Relaxed structures from a DFT study of gaseous SeOCl2; name: dichlorooxoselenium

They can include metastable forms and fragments. An ion may have rearranged or come apart. Learned potentials proposed many of the starting structures.

The neutral form of SeOCl2 (2 Cl, 1 O and 1 Se atoms, singlet), relaxed in ωB97X-D3(BJ):
4
pbc="F F F"
Se -0.117 -0.455 0.487
O -1.168 -0.963 -0.589
Cl 1.77 -0.267 -0.59
Cl -0.485 1.685 0.692

The cation of SeOCl2 (2 Cl, 1 O and 1 Se atoms, charge +1, doublet), relaxed in ωB97X-D3(BJ):
4
pbc="F F F"
Se 0.148 -0.055 0.611
O -1.069 -1.18 0.32
Cl -0.658 1.733 -0.093
Cl 1.579 -0.498 -0.838

The anion of SeOCl2 (2 Cl, 1 O and 1 Se atoms, charge -1, doublet), relaxed in ωB97X-D3(BJ):
4
pbc="F F F"
Se 0.141 0.129 0.131
O -0.848 -0.759 -0.796
Cl 2.228 -0.27 -1.106
Cl -1.521 0.9 1.772
